Relaxed point defects in NaGeSiN3 (Cm)

Each is one defect in a periodic cell, named by the atoms that it adds and removes. Nearby atoms may have rearranged, and its site needn't be the most stable one. Unless it was free, the lattice is the bulk crystal's, which may come from another functional.

Si in place of one N atom (Ge12N35Na12Si13, charge -1), loosely relaxed in r2SCAN:
72
Lattice="0 -9.6572 0 8.4464 -4.8286 0.0087 -0.0419 0 9.9968" pbc="T T T"
Na 0.868 -9.665 0.04
Na 6.497 -9.656 0.014
N 6.786 -4.828 0.033
N 1.187 -4.829 0.109
N 3.979 -9.658 0.154
N 5.036 -12.273 0.539
N 7.829 -11.833 0.543
N 7.83 -7.481 0.537
N 2.246 -7.366 0.517
N 5.036 -7.043 0.538
N 2.25 -2.298 0.52
Ge 7.619 -11.262 2.349
Ge 7.622 -8.04 2.346
Ge 1.951 -7.898 2.33
Ge 4.811 -6.53 2.337
Na 2.01 -4.831 2.319
Na 6.87 -4.818 2.318
Ge 4.812 -3.13 2.339
Ge 1.959 -1.768 2.332
Na 4.552 -9.661 2.49
N 6.829 -9.651 2.511
N 4.257 -4.83 2.547
Si 0.805 -9.665 2.892
N 0.837 -6.577 3.144
N 0.841 -3.087 3.142
N 6.434 -12.434 3.191
N 3.604 -11.72 3.177
N 3.61 -7.616 3.167
N 6.439 -6.861 3.182
Si 6.505 -12.856 4.873
Si 3.681 -11.279 4.857
Si 3.681 -8.04 4.852
Si 6.506 -6.452 4.87
Si 0.897 -6.42 4.87
Si 0.897 -3.238 4.868
Na 6.476 -9.658 4.964
Na 3.706 -4.829 4.995
N 4.018 -9.659 5.148
N 1.16 -4.829 5.33
N 6.663 -4.826 5.266
Na 0.645 -9.655 5.424
N 4.974 -12.279 5.547
N 7.809 -11.861 5.539
N 7.808 -7.454 5.532
N 4.975 -7.035 5.541
N 2.169 -7.462 5.555
N 2.168 -2.195 5.558
Ge 7.598 -11.293 7.319
Ge 1.969 -8 7.346
Ge 7.598 -8.016 7.315
Ge 4.776 -6.478 7.319
Ge 4.778 -3.178 7.323
Ge 1.969 -1.654 7.349
Na 4.652 -9.655 7.453
Na 1.85 -4.826 7.546
N 6.911 -9.654 7.574
N 4.109 -4.828 7.602
Na 7.408 -4.825 7.591
N 1.292 -9.655 7.652
N 6.409 -12.461 8.141
N 3.611 -11.638 8.147
N 3.612 -7.677 8.146
N 6.407 -6.851 8.138
N 0.773 -6.828 8.146
N 0.775 -2.83 8.144
Si 6.513 -12.835 9.832
Si 0.87 -6.451 9.839
Si 6.512 -6.478 9.831
Si 0.871 -3.208 9.836
Si 3.687 -11.292 9.851
Si 3.687 -8.025 9.851
Na 3.713 -4.833 9.993

Si in place of one N atom (Ge12N35Na12Si13, charge -3), loosely relaxed in r2SCAN:
72
Lattice="0 -9.6572 0 8.4464 -4.8286 0.0087 -0.0419 0 9.9968" pbc="T T T"
N 4.406 -9.838 0.149
Si 2.03 -7.735 0.223
N 6.872 -4.706 0.216
N 1.025 -4.673 0.374
N 4.824 -2.887 0.519
N 2.155 -2.04 0.538
N 7.488 -11.576 0.557
N 7.861 -7.31 0.57
N 5.17 -7.025 0.562
Ge 7.613 -7.964 2.334
Ge 4.786 -6.537 2.35
Ge 4.72 -3.264 2.341
Ge 7.519 -11.246 2.39
Ge 1.928 -8.063 2.42
Ge 1.945 -1.625 2.381
Na 4.633 -9.693 2.501
Na 1.797 -4.948 2.545
Na 7.556 -4.727 2.504
N 4.07 -4.906 2.646
N 6.896 -9.574 2.68
N 1.331 -9.716 2.953
N 3.591 -11.692 3.147
N 6.474 -6.729 3.137
N 0.816 -2.9 3.126
N 6.339 -12.478 3.159
N 3.649 -7.715 3.203
N 0.669 -6.881 3.234
Si 3.664 -11.301 4.844
Si 6.538 -6.402 4.837
Si 0.875 -3.215 4.832
Si 6.461 -12.825 4.861
Si 3.67 -8.024 4.908
Si 0.842 -6.487 4.921
Na 6.422 -9.491 4.998
Na 3.625 -4.941 5.022
N 3.975 -9.682 5.128
N 1.124 -4.836 5.138
Na 0.904 -9.571 5.164
N 6.8 -4.779 5.163
N 2.162 -7.436 5.545
N 7.826 -7.404 5.52
N 5.023 -6.987 5.503
N 2.169 -2.256 5.527
N 4.912 -12.34 5.552
N 7.675 -11.769 5.554
Ge 7.33 -11.114 7.294
Ge 7.563 -7.927 7.323
Ge 4.898 -6.52 7.329
Ge 4.675 -3.25 7.344
Ge 1.891 -1.68 7.309
Na 4.52 -9.909 7.36
N 1.269 -9.695 7.446
N 6.639 -9.451 7.396
Na 1.844 -4.851 7.364
Na 7.502 -4.563 7.406
N 4.074 -4.921 7.583
Ge 2.003 -7.937 7.687
N 4.145 -7.946 8.08
N 6.602 -6.556 8.136
N 0.413 -6.359 8.117
N 6.259 -12.414 8.166
N 0.772 -2.925 8.157
N 3.484 -2.099 8.175
Na 0.658 -9.943 9.765
Si 4.063 -8.208 9.751
Si 0.522 -6.191 9.784
Si 6.388 -12.781 9.873
Si 3.707 -11.339 9.859
Na 6.603 -9.463 9.912
Si 6.561 -6.317 9.865
Si 0.86 -3.105 9.885
Na 3.501 -5.043 9.995

Si in place of one N atom (Ge12N35Na12Si13, charge +2, atomic moments summing to 0.5 μB), loosely relaxed in r2SCAN:
72
Lattice="0 -9.6572 0 8.4464 -4.8286 0.0087 -0.0419 0 9.9968" pbc="T T T"
N 3.967 -9.662 0.136
N 1.207 -4.833 0.122
N 6.885 -4.833 0.149
N 4.995 -12.316 0.497
N 7.788 -11.81 0.538
N 2.146 -7.486 0.52
N 7.79 -7.51 0.539
N 4.995 -7.007 0.502
N 2.15 -2.184 0.52
Ge 7.545 -11.258 2.323
Ge 7.545 -8.066 2.324
Ge 4.872 -6.417 2.272
Ge 4.874 -3.242 2.268
Ge 1.982 -1.914 2.348
Na 4.57 -9.65 2.389
Ge 1.982 -7.746 2.351
Na 1.917 -4.829 2.368
Na 7.605 -4.834 2.435
N 4.132 -4.829 2.504
N 6.771 -9.662 2.598
N 6.482 -12.561 3.133
N 3.645 -7.468 3.134
N 6.478 -6.767 3.136
N 0.749 -6.619 3.134
N 0.751 -3.044 3.133
N 3.648 -2.186 3.128
Si 1.932 -9.659 3.624
N 3.425 -9.66 4.655
Si 6.448 -12.847 4.846
Si 3.632 -11.417 4.783
Si 3.631 -7.903 4.786
Si 6.449 -6.475 4.848
Si 0.818 -6.42 4.864
Si 0.819 -3.24 4.862
Na 6.536 -9.66 5.003
Na 3.648 -4.835 4.957
N 6.481 -4.832 5.222
N 1.05 -4.83 5.285
N 7.785 -11.934 5.54
N 2.129 -7.417 5.52
N 7.785 -7.388 5.54
N 2.133 -2.248 5.519
N 4.995 -12.106 5.567
Na 0.25 -9.635 5.576
N 4.995 -7.217 5.57
Ge 7.552 -11.309 7.314
Ge 1.928 -7.986 7.326
Ge 7.553 -8.014 7.313
Ge 4.755 -6.492 7.324
Ge 4.754 -3.172 7.322
Ge 1.926 -1.675 7.324
Na 4.594 -9.658 7.463
N 6.851 -9.661 7.498
Na 1.812 -4.83 7.499
N 4.075 -4.833 7.479
N 1.281 -9.659 7.576
Na 7.369 -4.832 7.663
N 6.384 -12.494 8.142
N 3.562 -11.655 8.136
N 3.563 -7.667 8.139
N 0.734 -6.826 8.137
N 6.383 -6.832 8.144
N 0.736 -2.839 8.136
Si 6.499 -12.854 9.838
Si 3.669 -11.291 9.837
Si 3.668 -8.032 9.84
Si 6.498 -6.47 9.84
Si 0.824 -6.444 9.827
Si 0.825 -3.222 9.826
Na 0.928 -9.666 9.905
Na 6.419 -9.664 9.949
Na 3.652 -4.836 9.933

Si in place of one N atom (Ge12N35Na12Si13, charge +4, atomic moments summing to 0.5 μB), loosely relaxed in r2SCAN:
72
Lattice="0 -9.6572 0 8.4464 -4.8286 0.0087 -0.0419 0 9.9968" pbc="T T T"
N 4.009 -9.684 0.083
N 1.222 -4.853 0.076
N 6.914 -4.874 0.177
N 4.976 -12.383 0.43
N 7.767 -11.817 0.459
N 2.128 -7.572 0.472
N 7.775 -7.542 0.499
N 4.952 -7.002 0.516
N 2.146 -2.136 0.474
Ge 4.744 -3.23 2.216
Ge 7.57 -11.316 2.254
Na 4.746 -9.637 2.312
Ge 1.958 -8.119 2.27
Ge 7.57 -7.999 2.297
Ge 4.751 -6.439 2.285
Ge 1.962 -1.524 2.253
Na 1.766 -4.813 2.426
N 4.014 -4.829 2.549
N 6.988 -9.662 2.635
Na 7.602 -4.834 2.57
N 6.371 -12.508 3.019
N 3.613 -11.598 3.034
N 3.594 -7.705 3.073
N 0.759 -6.935 3.069
N 6.384 -6.814 3.095
N 0.766 -2.698 3.084
Si 6.399 -12.817 4.698
Si 3.722 -11.374 4.716
Si 0.808 -6.436 4.741
Si 3.695 -7.939 4.752
Si 6.469 -6.445 4.786
Si 0.811 -3.17 4.758
Na 3.701 -4.836 4.934
Na 6.556 -9.618 4.955
N 1.176 -4.805 5.031
N 3.611 -9.662 5.082
N 6.534 -4.798 5.051
N 7.7 -11.773 5.42
Si 1.882 -9.759 5.352
N 2.101 -2.059 5.45
N 4.947 -12.234 5.49
N 2.076 -7.57 5.463
N 7.765 -7.433 5.505
N 4.97 -7.1 5.513
Na 8.11 -13.753 6.266
N 1.529 -9.687 7.098
Ge 7.507 -11.289 7.266
Ge 7.515 -8.015 7.282
Ge 2.018 -7.861 7.346
Ge 4.778 -6.461 7.296
Ge 4.803 -3.256 7.273
Na 4.602 -9.658 7.428
Na 1.732 -4.837 7.438
N 4.009 -4.85 7.449
Ge 2.01 -1.832 7.361
N 6.85 -9.66 7.523
N 6.48 -12.661 8.04
Na 7.686 -5.12 8.022
N 3.642 -11.69 8.099
N 3.615 -7.66 8.131
N 0.703 -6.874 8.095
N 0.7 -2.803 8.132
N 6.358 -6.856 8.154
Si 6.501 -12.912 9.807
Si 3.693 -11.313 9.806
Si 3.679 -8.054 9.832
Si 0.829 -6.471 9.816
Si 0.833 -3.229 9.841
Na 6.478 -9.665 9.921
Si 6.459 -6.501 9.876
Na 3.612 -4.865 9.914
Na 0.951 -9.668 9.972

Si in place of one N atom (Ge12N35Na12Si13, charge -2, atomic moments summing to 0.7 μB), loosely relaxed in r2SCAN:
72
Lattice="0 -9.6572 0 8.4464 -4.8286 0.0087 -0.0419 0 9.9968" pbc="T T T"
N 4.404 -9.801 0.089
N 6.853 -4.723 0.196
Si 1.985 -7.839 0.291
N 1.067 -4.687 0.268
N 7.545 -11.593 0.526
N 4.851 -2.843 0.516
N 2.166 -2.039 0.541
N 7.857 -7.329 0.57
N 5.133 -7.026 0.559
Ge 7.611 -7.97 2.341
Ge 4.729 -3.247 2.333
Ge 7.544 -11.259 2.375
Ge 4.764 -6.533 2.36
Ge 1.948 -1.632 2.389
Na 4.636 -9.663 2.475
Ge 1.911 -8.098 2.48
Na 1.796 -4.95 2.5
Na 7.547 -4.757 2.487
N 4.064 -4.89 2.621
N 6.904 -9.592 2.655
N 1.315 -9.744 3.001
N 6.363 -12.489 3.141
N 3.607 -11.667 3.145
N 6.453 -6.75 3.138
N 0.821 -2.919 3.123
N 3.618 -7.695 3.244
N 0.691 -6.872 3.253
Si 6.464 -12.83 4.847
Si 3.673 -11.283 4.847
Si 6.527 -6.41 4.836
Si 0.878 -3.213 4.834
Si 3.671 -8.024 4.943
Si 0.845 -6.474 4.937
Na 6.445 -9.533 5.004
Na 3.635 -4.89 5.006
N 3.985 -9.672 5.177
Na 0.828 -9.583 5.164
N 1.132 -4.83 5.165
N 6.781 -4.787 5.161
N 4.924 -12.326 5.537
N 7.687 -11.78 5.546
N 7.815 -7.414 5.519
N 5.014 -6.984 5.517
N 2.169 -2.237 5.524
N 2.153 -7.439 5.638
Ge 7.409 -11.162 7.296
Ge 7.571 -7.923 7.325
Ge 4.859 -6.478 7.318
Ge 4.696 -3.208 7.332
Ge 1.912 -1.643 7.293
Na 4.584 -9.825 7.424
N 1.216 -9.674 7.431
Na 1.838 -4.776 7.392
Na 7.435 -4.632 7.415
N 6.743 -9.498 7.487
Ge 1.949 -7.967 7.609
N 4.074 -4.872 7.585
N 3.922 -7.828 8.058
N 0.566 -6.515 8.064
N 6.298 -12.415 8.159
N 6.532 -6.623 8.152
N 0.769 -2.847 8.153
N 3.504 -2.051 8.156
Na 0.615 -10.001 9.728
Si 3.713 -11.317 9.848
Si 4.003 -8.178 9.756
Si 0.596 -6.236 9.768
Si 6.405 -12.786 9.864
Si 6.538 -6.34 9.874
Si 0.869 -3.093 9.871
Na 6.611 -9.486 9.962
Na 3.536 -5.01 9.998

Si in place of one Na atom (Ge12N36Na11Si13, charge +3), loosely relaxed in r2SCAN:
72
Lattice="0 -9.6572 0 8.4464 -4.8286 0.0087 -0.0419 0 9.9968" pbc="T T T"
N 1.171 -4.83 0.163
N 6.81 -4.83 0.18
N 4.977 -12.336 0.547
N 7.765 -11.805 0.532
N 2.141 -7.508 0.54
N 7.765 -7.512 0.529
N 4.976 -6.98 0.546
N 2.142 -2.152 0.542
N 4.062 -9.659 0.559
Ge 7.48 -11.338 2.311
Si 4.606 -9.655 2.289
Ge 1.865 -8.044 2.308
Ge 7.484 -7.978 2.308
Ge 4.78 -6.454 2.328
Ge 4.777 -3.209 2.328
Ge 1.868 -1.619 2.31
Na 1.805 -4.834 2.432
N 6.443 -9.659 2.466
Na 7.422 -4.825 2.489
N 1.193 -9.66 2.63
N 4.03 -4.832 2.648
N 3.769 -11.264 3.005
N 3.774 -8.058 3.006
N 0.729 -6.769 3.113
N 0.738 -2.904 3.109
N 6.383 -12.529 3.167
N 6.386 -6.788 3.164
Si 0.855 -6.45 4.843
Si 0.857 -3.21 4.843
Si 6.495 -12.873 4.883
Si 3.723 -11.241 4.873
Si 3.724 -8.075 4.873
Si 6.496 -6.443 4.881
Na 0.795 -9.659 5.031
Na 6.517 -9.658 5.073
N 1.152 -4.83 5.141
Na 3.634 -4.831 5.073
N 4.061 -9.658 5.223
N 6.791 -4.83 5.175
N 4.934 -12.33 5.519
N 7.769 -11.83 5.525
N 2.162 -7.499 5.456
N 7.769 -7.486 5.522
N 4.934 -6.984 5.519
N 2.162 -2.158 5.46
Ge 7.578 -11.31 7.329
Ge 1.949 -8.024 7.309
Ge 7.581 -8.002 7.328
Ge 4.739 -3.182 7.35
Ge 1.948 -1.634 7.312
Na 4.699 -9.655 7.424
Ge 4.738 -6.477 7.351
Na 1.774 -4.828 7.461
Na 7.442 -4.825 7.455
N 1.26 -9.657 7.554
N 6.929 -9.656 7.584
N 4.043 -4.829 7.609
N 6.388 -12.5 8.14
N 0.774 -6.836 8.137
N 6.386 -6.817 8.139
N 0.777 -2.825 8.138
N 3.599 -11.562 8.188
N 3.599 -7.756 8.189
Si 6.476 -12.875 9.831
Si 0.837 -6.449 9.833
Si 6.476 -6.443 9.831
Si 0.838 -3.211 9.833
Si 3.657 -11.328 9.905
Na 0.748 -9.662 9.934
Na 6.553 -9.663 9.888
Si 3.656 -7.99 9.905
Na 3.61 -4.834 9.975

Si in place of one Na atom (Ge12N36Na11Si13, charge +2, atomic moments summing to 0.7 μB), loosely relaxed in r2SCAN:
72
Lattice="0 -9.6572 0 8.4464 -4.8286 0.0087 -0.0419 0 9.9968" pbc="T T T"
N 1.197 -4.842 0.128
N 6.807 -4.833 0.168
N 4.974 -12.335 0.538
N 7.773 -11.81 0.541
N 3.997 -9.658 0.548
N 2.136 -7.513 0.545
N 7.759 -7.534 0.53
N 4.967 -6.972 0.548
N 2.135 -2.18 0.535
Ge 7.555 -11.168 2.339
Si 4.514 -9.627 2.27
Ge 1.881 -8.062 2.326
Ge 7.455 -8.06 2.317
Ge 4.79 -6.445 2.339
Ge 4.825 -3.17 2.339
Ge 1.857 -1.661 2.309
Na 1.789 -4.864 2.429
N 6.231 -9.581 2.464
Na 7.437 -4.789 2.467
N 1.204 -9.691 2.592
N 4.054 -4.803 2.637
N 3.745 -11.259 3
N 3.746 -8.05 3.008
N 6.414 -6.76 3.145
N 0.732 -2.919 3.116
N 6.437 -12.47 3.153
N 0.82 -6.842 3.163
Si 0.86 -3.225 4.84
Si 6.514 -12.856 4.856
Si 3.718 -11.238 4.869
Si 3.721 -8.079 4.878
Si 0.888 -6.467 4.855
Si 6.505 -6.434 4.86
Na 0.809 -9.654 5.004
Na 6.494 -9.677 5.03
Na 3.635 -4.825 5.063
N 1.16 -4.839 5.167
N 6.793 -4.819 5.169
N 4.031 -9.66 5.255
N 4.945 -12.319 5.512
N 7.789 -11.838 5.535
N 2.185 -7.497 5.505
N 7.771 -7.486 5.517
N 4.944 -6.987 5.509
N 2.164 -2.17 5.464
Ge 7.586 -11.315 7.33
Ge 1.956 -8.035 7.325
Ge 7.576 -8.007 7.32
Ge 4.743 -6.478 7.342
Ge 4.749 -3.18 7.342
Ge 1.949 -1.642 7.309
Na 4.697 -9.658 7.435
Na 1.778 -4.837 7.48
Na 7.444 -4.824 7.456
N 1.26 -9.667 7.565
N 6.926 -9.661 7.581
N 4.052 -4.828 7.6
N 6.389 -12.497 8.144
N 0.776 -6.85 8.14
N 6.385 -6.821 8.139
N 0.771 -2.829 8.13
N 3.599 -11.57 8.184
N 3.608 -7.752 8.19
Si 6.49 -12.863 9.844
Si 0.829 -6.463 9.839
Si 6.478 -6.452 9.837
Si 0.828 -3.228 9.826
Si 3.644 -11.34 9.903
Na 0.753 -9.661 9.948
Na 6.532 -9.684 9.908
Si 3.644 -7.979 9.905
Na 3.625 -4.819 9.988

Ge in place of one N atom (Ge13N35Na12Si12, charge +1), loosely relaxed in r2SCAN:
72
Lattice="0 -9.6572 0 8.4464 -4.8286 0.0087 -0.0419 0 9.9968" pbc="T T T"
N 3.986 -9.658 0.147
N 1.217 -4.829 0.11
N 6.909 -4.829 0.149
N 5.023 -12.31 0.509
N 7.819 -11.812 0.547
N 2.19 -7.455 0.512
N 7.819 -7.502 0.548
N 5.023 -7.004 0.51
N 2.192 -2.208 0.512
Ge 7.585 -11.251 2.336
Ge 7.583 -8.067 2.336
Ge 2.004 -7.809 2.341
Ge 4.88 -6.43 2.29
Na 1.951 -4.826 2.34
Ge 4.878 -3.22 2.289
Ge 1.996 -1.841 2.339
Na 4.535 -9.652 2.438
Na 7.602 -4.829 2.43
N 4.163 -4.825 2.514
N 6.779 -9.659 2.578
N 6.503 -12.551 3.138
N 3.664 -7.496 3.138
N 6.501 -6.767 3.14
N 0.796 -6.605 3.129
N 0.796 -3.053 3.128
N 3.657 -2.157 3.134
Ge 1.617 -9.652 3.757
Si 6.459 -12.847 4.85
Si 3.648 -11.38 4.793
N 3.476 -9.657 4.767
Si 3.649 -7.933 4.794
Si 6.457 -6.469 4.85
Si 0.843 -6.425 4.861
Si 0.843 -3.23 4.86
Na 6.559 -9.658 4.996
Na 3.647 -4.83 4.971
N 6.413 -4.828 5.23
N 0.969 -4.828 5.299
N 5.029 -12.08 5.572
N 7.821 -11.972 5.551
N 2.203 -7.323 5.556
N 7.82 -7.341 5.551
N 5.03 -7.237 5.575
N 2.201 -2.329 5.557
Na 0.122 -9.676 5.726
Ge 7.579 -11.305 7.31
Ge 1.963 -7.977 7.317
Ge 7.581 -8.008 7.309
Ge 4.78 -6.492 7.316
Ge 4.781 -3.167 7.314
Ge 1.965 -1.68 7.32
Na 4.601 -9.655 7.369
N 6.87 -9.656 7.496
Na 1.828 -4.827 7.48
N 4.1 -4.829 7.498
N 1.328 -9.656 7.603
Na 7.399 -4.824 7.756
N 3.6 -11.646 8.14
N 3.599 -7.67 8.141
N 0.757 -6.829 8.14
N 0.759 -2.829 8.14
N 6.408 -12.484 8.151
N 6.408 -6.83 8.151
Si 3.695 -11.289 9.84
Si 3.695 -8.027 9.84
Si 0.855 -6.445 9.828
Si 0.856 -3.214 9.828
Si 6.522 -12.845 9.851
Na 0.996 -9.662 9.948
Si 6.522 -6.47 9.851
Na 3.669 -4.83 9.941
Na 6.427 -9.661 9.957

Ge in place of one N atom (Ge13N35Na12Si12, charge +3, atomic moments summing to 1.4 μB), loosely relaxed in r2SCAN:
72
Lattice="0 -9.6572 0 8.4464 -4.8286 0.0087 -0.0419 0 9.9968" pbc="T T T"
N 3.97 -9.663 0.149
N 1.196 -4.834 0.14
N 6.874 -4.834 0.159
N 4.989 -12.32 0.493
N 7.79 -11.816 0.524
N 2.155 -7.482 0.49
N 7.792 -7.505 0.525
N 4.991 -7.007 0.502
N 2.16 -2.192 0.488
Ge 7.537 -11.276 2.301
Ge 7.535 -8.051 2.3
Ge 2.013 -7.737 2.298
Ge 4.851 -6.416 2.266
Ge 4.851 -3.244 2.259
Ge 2.012 -1.929 2.292
Na 4.6 -9.651 2.405
Na 1.858 -4.83 2.422
Na 7.581 -4.837 2.446
N 4.09 -4.829 2.513
N 6.823 -9.663 2.613
N 6.455 -12.553 3.118
N 3.637 -7.52 3.135
N 6.452 -6.78 3.125
N 0.742 -6.713 3.124
N 0.741 -2.95 3.123
N 3.639 -2.132 3.125
Ge 1.826 -9.664 3.884
Si 6.448 -12.848 4.83
Si 3.674 -11.397 4.804
N 3.599 -9.66 4.797
Si 3.674 -7.922 4.809
Si 6.455 -6.472 4.835
Si 0.824 -6.441 4.851
Si 0.824 -3.217 4.852
Na 6.519 -9.659 4.997
Na 3.703 -4.832 4.96
N 1.116 -4.829 5.18
N 6.479 -4.831 5.189
N 7.784 -11.923 5.527
N 2.118 -7.478 5.497
N 7.785 -7.398 5.53
N 2.124 -2.188 5.494
N 4.993 -12.158 5.56
N 4.997 -7.165 5.565
Na 0.141 -9.59 5.714
Ge 7.547 -11.309 7.308
Ge 1.933 -7.997 7.339
Ge 7.549 -8.014 7.308
Ge 4.76 -6.482 7.329
Ge 4.759 -3.183 7.325
Ge 1.928 -1.663 7.331
Na 4.593 -9.656 7.398
N 6.852 -9.661 7.482
Na 1.815 -4.83 7.455
N 4.07 -4.832 7.498
N 1.279 -9.659 7.62
Na 7.359 -4.838 7.726
N 6.388 -12.496 8.139
N 3.572 -11.644 8.118
N 3.575 -7.676 8.125
N 0.742 -6.811 8.117
N 6.383 -6.835 8.145
N 0.745 -2.855 8.115
Si 6.494 -12.859 9.836
Si 3.686 -11.284 9.815
Si 3.685 -8.041 9.821
Si 6.493 -6.468 9.84
Si 0.817 -6.438 9.809
Si 0.817 -3.231 9.806
Na 0.908 -9.667 9.922
Na 6.417 -9.664 9.923
Na 3.631 -4.838 9.931

Ge in place of one N atom (Ge13N35Na12Si12, charge +5), loosely relaxed in r2SCAN:
72
Lattice="0 -9.6572 0 8.4464 -4.8286 0.0087 -0.0419 0 9.9968" pbc="T T T"
Na 6.473 -9.72 0.016
N 4.007 -9.668 0.192
N 1.101 -4.841 0.235
N 4.998 -6.962 0.326
N 6.684 -4.925 0.339
N 2.176 -7.472 0.487
N 7.745 -7.524 0.48
N 2.106 -2.174 0.537
N 4.905 -12.384 0.592
N 7.784 -11.915 0.596
Ge 5.511 -5.704 1.573
Ge 1.831 -7.976 2.223
Ge 7.496 -8.057 2.276
Ge 1.92 -1.675 2.319
Ge 7.539 -11.285 2.352
Ge 4.74 -3.072 2.412
Na 4.507 -9.608 2.548
Na 1.766 -4.758 2.493
N 6.799 -9.668 2.594
N 4.165 -4.927 2.561
N 1.534 -9.617 2.74
Na 7.761 -4.719 2.772
N 6.19 -6.786 3.046
N 0.628 -2.731 3.126
N 6.39 -12.518 3.176
N 0.757 -6.817 3.151
N 3.502 -2.052 3.222
Ge 4.159 -6.701 3.391
Si 6.523 -6.44 4.83
Si 0.805 -3.198 4.814
Si 6.472 -12.855 4.888
Si 3.629 -11.35 4.916
Si 0.821 -6.462 4.866
Na 6.479 -9.744 5.002
Na 0.899 -9.67 5.079
N 1.153 -4.827 5.067
N 6.812 -4.84 5.082
N 4.029 -9.708 5.158
Na 3.5 -4.593 5.229
Si 3.607 -8.166 5.335
N 4.839 -6.903 5.41
N 7.68 -7.563 5.461
N 4.929 -12.34 5.582
N 7.746 -11.851 5.571
N 2.073 -7.51 5.594
N 2.079 -2.185 5.556
Ge 7.55 -8.082 7.267
Na 7.453 -4.786 7.312
Ge 7.515 -11.328 7.373
Ge 1.826 -8.038 7.433
Ge 4.681 -6.402 7.379
Na 1.713 -4.851 7.415
Ge 4.721 -3.178 7.398
Ge 1.887 -1.685 7.373
Na 4.636 -9.761 7.584
N 1.209 -9.694 7.64
N 6.846 -9.685 7.614
N 3.976 -4.805 7.598
N 6.417 -6.751 7.954
N 3.579 -7.748 8.054
N 0.705 -2.889 8.133
N 6.377 -12.58 8.216
N 3.53 -11.668 8.188
N 0.709 -6.801 8.18
Si 6.526 -6.603 9.629
Si 3.674 -8.064 9.811
Si 0.806 -3.238 9.834
Si 6.428 -12.851 9.917
Si 3.614 -11.285 9.877
Si 0.792 -6.442 9.866
Na 3.38 -4.765 9.882
Na 0.818 -9.698 9.976

Ge in place of one N atom (Ge13N35Na12Si12, charge -1), loosely relaxed in r2SCAN:
72
Lattice="0 -9.6572 0 8.4464 -4.8286 0.0087 -0.0419 0 9.9968" pbc="T T T"
Na 0.875 -9.663 0.038
Na 6.497 -9.655 0.014
N 6.786 -4.827 0.023
N 1.187 -4.829 0.108
N 3.976 -9.658 0.155
N 5.037 -12.271 0.539
N 7.83 -11.831 0.543
N 7.831 -7.481 0.537
N 2.25 -7.359 0.518
N 5.039 -7.044 0.537
N 2.254 -2.304 0.521
Ge 7.624 -8.042 2.346
Ge 1.951 -7.884 2.333
Ge 4.813 -6.532 2.337
Na 2.019 -4.833 2.311
Na 6.851 -4.821 2.298
Ge 4.815 -3.129 2.339
Ge 1.955 -1.78 2.335
Ge 7.62 -11.259 2.35
Na 4.544 -9.661 2.491
N 6.823 -9.65 2.51
N 4.263 -4.83 2.547
Ge 0.767 -9.67 2.909
N 0.838 -6.564 3.148
N 0.843 -3.102 3.145
N 6.437 -12.435 3.19
N 3.603 -11.723 3.177
N 3.612 -7.615 3.169
N 6.44 -6.861 3.181
Si 6.505 -12.856 4.872
Si 3.68 -11.28 4.857
Si 3.681 -8.04 4.853
Si 6.506 -6.452 4.869
Si 0.896 -6.418 4.874
Si 0.896 -3.241 4.873
Na 6.475 -9.658 4.964
Na 3.708 -4.828 4.998
N 4.014 -9.661 5.147
N 1.151 -4.829 5.343
N 6.657 -4.826 5.266
Na 0.638 -9.654 5.429
N 4.976 -12.275 5.546
N 7.811 -11.866 5.54
N 7.809 -7.449 5.534
N 4.977 -7.039 5.541
N 2.171 -7.458 5.556
N 2.169 -2.199 5.559
Ge 7.6 -11.292 7.318
Ge 1.97 -7.998 7.347
Ge 7.601 -8.017 7.314
Ge 4.777 -6.479 7.319
Ge 4.778 -3.177 7.322
Ge 1.969 -1.656 7.348
Na 4.652 -9.655 7.452
N 1.295 -9.655 7.65
N 6.91 -9.655 7.571
Na 1.852 -4.826 7.55
N 4.111 -4.827 7.598
Na 7.408 -4.824 7.592
N 6.409 -12.458 8.141
N 3.612 -11.638 8.146
N 3.614 -7.678 8.146
N 6.408 -6.853 8.136
N 0.773 -6.828 8.147
N 0.776 -2.83 8.146
Si 6.515 -12.832 9.83
Si 6.514 -6.478 9.828
Si 0.871 -6.45 9.839
Si 0.872 -3.209 9.837
Si 3.688 -11.292 9.851
Si 3.688 -8.023 9.851
Na 3.722 -4.832 9.989
